Relaxed surfaces of V2N4C (Cmc21)

Miller indices refer to the conventional cell with roughly a = 14.9 Å, b = 5.8 Å, c = 5.2 Å. A slab's termination, or an adsorbate's site, needn't be the most stable one. Unless it was free, the lattice is the bulk crystal's, which may come from another functional.

A (111) slab (6 C, 24 N and 12 V atoms, net moment 10 μB), relaxed in r2SCAN with the first 14 atoms held:
42
Lattice="7.9248 0 0 -2.2099 7.6129 0 0 0 24.9838" pbc="T T F"
N 3.842 4.066 11.082
V 5.597 4.323 11.608
N 0.925 3.272 11.833
V 2.494 4.125 12.347
N 5.732 5.957 12.442
N 2.098 5.881 12.724
C 5.731 7.131 12.746
N 6.052 3.004 12.835
C 2.107 7.053 13.037
N 0.017 0.687 13.069
V -0.118 2.518 13.162
N 4.308 0.611 13.351
V 4.704 2.32 13.902
N 3.135 3.316 13.882
N -0.56 5.138 7.424
V 1.092 5.429 7.817
N 1.482 7.191 8.143
N 4.424 4.547 8.185
C 3.624 0.728 8.556
V 6.03 5.246 8.593
N 3.575 1.86 8.968
N 5.749 6.995 9.01
N 1.682 4.2 9.073
C 0.009 0.568 9.263
V 3.442 3.7 9.299
N -0.032 1.749 9.516
V 0.314 3.459 10.091
N -1.279 4.404 10.12
N 0.385 2.795 15.062
V 2.141 3.504 15.403
N 5.276 2.287 15.623
V 6.761 3.249 16.069
N 6.408 5.074 16.11
N 2.07 5.2 16.054
C -1.557 6.271 16.258
N -1.612 7.477 16.392
V 0.766 1.669 16.616
C 2.01 6.299 16.569
V 4.125 1.637 16.933
N 2.472 2.372 16.859
N 1.946 7.394 17.085
N -0.528 2.486 17.497
